Relaxed point defects in K2ZnH2Te (Pmmn)

Each is one defect in a periodic cell, named by the atoms that it adds and removes. Nearby atoms may have rearranged, and its site needn't be the most stable one. Unless it was free, the lattice is the bulk crystal's, which may come from another functional.

One Zn vacancy (H24K24Te12Zn11), relaxed in r2SCAN+rVV10:
71
Lattice="0 10.0793 -6.8657 0 10.0793 6.8657 12.9751 20.1586 0" pbc="T T T"
K 3.411 15.579 -5.1
K 7.605 19.762 -5.066
K 11.829 29.858 -5.137
H 5.437 21.296 -4.35
H 9.766 24.105 -4.36
H 0.069 12.619 -3.918
H 12.868 32.778 -3.181
H 3.219 8.989 -2.483
H 3.219 16.25 -2.483
H 7.607 16.266 -2.537
H 3.263 19.055 -2.484
H 7.594 19.075 -2.498
H 7.594 26.322 -2.498
H 11.954 26.347 -2.489
H 12.003 29.154 -2.495
K 5.466 14.705 -1.778
K 9.762 20.625 -1.768
K 9.762 24.772 -1.768
K 9.752 30.693 -1.787
K 1.121 4.571 -1.702
Zn 7.605 17.661 -1.699
K 5.409 20.644 -1.734
K 5.409 24.753 -1.734
Zn 7.605 27.736 -1.699
Zn 11.952 27.743 -1.658
Zn 3.265 7.578 -1.648
K 1.126 10.46 -1.624
K 1.126 14.778 -1.624
Zn 3.265 17.661 -1.648
Te 3.281 12.619 0.001
Te 7.606 12.619 0.013
Te 5.452 17.629 -0.011
Te 9.767 17.629 -0.017
Te 7.594 22.699 -0.006
Te 11.882 22.699 -0.014
Te 5.452 27.768 -0.011
Te 9.767 27.768 -0.017
Te 11.933 32.778 0.014
Te 1.12 7.538 0.071
Te 1.12 17.7 0.071
Te 3.263 22.699 0.129
Zn 9.772 22.699 1.625
Zn 1.122 12.619 1.698
Zn 5.453 12.619 1.691
Zn 5.442 22.699 1.671
K 11.829 25.619 1.729
Zn 9.759 32.778 1.691
K 3.291 9.682 1.82
K 3.291 15.556 1.82
K 7.605 15.556 1.8
K 3.411 19.739 1.765
K 7.616 19.777 1.753
K 7.615 25.62 1.753
K 11.924 29.84 1.824
K 11.924 35.716 1.824
H 1.127 11.216 2.52
H 1.127 14.023 2.52
H 5.437 14.022 2.515
H 5.504 21.305 2.544
H 9.746 21.313 2.516
H 5.504 24.092 2.544
H 9.746 24.084 2.516
H 9.766 31.372 2.506
H 7.607 19.052 4.328
H 3.263 16.263 4.381
H 12.003 26.322 4.371
H 11.954 29.129 4.376
K 5.466 20.613 5.088
K 9.752 24.783 5.079
K 1.121 10.588 5.163
Zn 11.952 27.734 5.208
